Crystal record: SrCdIn2Ge (I4mm)

SrCdIn2Ge was derived from SrAuIn2Ge (I4mm; itself a constructed crystal) by replacing Au by Cd.

Structure relaxed by r2SCAN in our DFT code. Relaxed separately: the hybrid HSE06 (our DFT code).

Computing times, on virtual CPUs of a shared AMD EPYC server
Method | k-points | One run
r2SCAN (our DFT code) | 9×9×9 | 89 s on 1 CPU
r2SCAN+SOC (our DFT code) | 9×9×9 | 2.7 min on 1 CPU
HSE06 (our DFT code) | 7×7×7 | 62 s on 6 CPUs
One run is the wall time to compute the 5-atom cell from scratch, at fixed geometry with those k-points, plus any analysis of its bands, orbitals and charges, which differs between methods.

The plasma energy is the unscreened one, from the bands' slopes on the Fermi surface, which was sampled on a fine grid of its own, and not on the k-mesh. It is not the plasmon's energy, which is shifted by transitions between bands. Among metals that have been measured, Drude fits to optical data mostly come within 10% of such values for simple and noble metals. They are up to about 40% lower for transition metals and their compounds, and lower still for strongly correlated ones. The mean over directions is a root mean square. The product ρλ of resistivity and mean free path follows from the Fermi surface alone, which was sampled on a fine grid of its own, and not on the k-mesh. It assumes one mean free path λ for all electrons, and gives neither ρ nor λ by itself. The smaller it is, the less resistivity a thin film's or wire's surfaces add. As a guide to real films it is rough: among metals that have been measured, fits to resistivity against thickness match it for some, and are larger for most, at times tenfold. The mean over directions is a harmonic one, and can be far from the value in any one direction: here the values in the basal plane and along c differ by a factor of up to 1.8. HSE06 tends to make a metal's bands too wide and its moments too large, so a GGA is often nearer to measurement.

The crystal is tetragonal, I4mm (No. 107), with a = 4.768 Å, c = 11.686 Å. Its sites are Ge 2a (0, 0, 0.3913); Sr 2a (0, 0, 0.9964); In 4b (0, 1/2, 0.2547); Cd 2a (0, 0, 0.6155).

At 0 K, PBEsol in our DFT code finds almost no stiffness against one strain, though PBEsol in the program VASP finds no imaginary vibration at the zone centre.

Formation energy (eV/atom): r2SCAN gives −0.352, HSE06 gives −0.305
Volume per atom (Å³): r2SCAN gives 26.57, HSE06 gives 26.92
Drude plasma energy (mean over directions), in eV: r2SCAN gives 3.73
Resistivity times mean free path, ρλ (mean over directions), in 10⁻¹⁶ Ω m²: r2SCAN gives 27.7

It has no band gap in r2SCAN. It has none in HSE06 either.